Relaxed structures: Im-3m Fe(110) on Aea2 Si2CN4(100)

6 cells of Fe(110) on 1 of Si2CN4(100), with [1-1-1] along [001]; the film is strained by −0.4% and −2.2% in the plane and +1.4% along its normal. The learned potential PET-MAD placed the film on the substrate, for up to three pairs of terminations. DFT then relaxed up to 6 Å on each side of the interface, with the rest of the substrate held and the rest of the film rigid, and the same atoms of each slab alone.

The strained slab of Im-3m Fe(110) alone (Fe36), relaxed in r2SCAN+rVV10:
36
Lattice="4.8351 0 0 2.4176 6.9684 0 0 0 24" pbc="T T F"
Fe 1.171 1.4 6.898
Fe 3.589 1.4 6.898
Fe 2.783 3.723 6.898
Fe 5.201 3.723 6.898
Fe 4.395 6.046 6.898
Fe 6.812 6.046 6.898
Fe 0.365 0.239 8.925
Fe 2.783 0.239 8.925
Fe 1.977 2.562 8.925
Fe 4.395 2.562 8.925
Fe 3.589 4.884 8.925
Fe 6.007 4.884 8.925
Fe 1.171 1.4 10.972
Fe 3.589 1.4 10.972
Fe 2.783 3.723 10.972
Fe 5.201 3.723 10.972
Fe 4.395 6.046 10.972
Fe 6.812 6.046 10.972
Fe 0.365 0.239 13.024
Fe 2.783 0.239 13.024
Fe 1.977 2.562 13.024
Fe 4.395 2.562 13.024
Fe 3.589 4.884 13.024
Fe 6.007 4.884 13.024
Fe 1.171 1.4 15.071
Fe 3.589 1.4 15.071
Fe 2.783 3.723 15.071
Fe 5.201 3.723 15.071
Fe 4.395 6.046 15.071
Fe 6.812 6.046 15.071
Fe 0.365 0.239 17.118
Fe 2.783 0.239 17.118
Fe 1.977 2.562 17.118
Fe 4.395 2.562 17.118
Fe 3.589 4.884 17.118
Fe 6.007 4.884 17.118
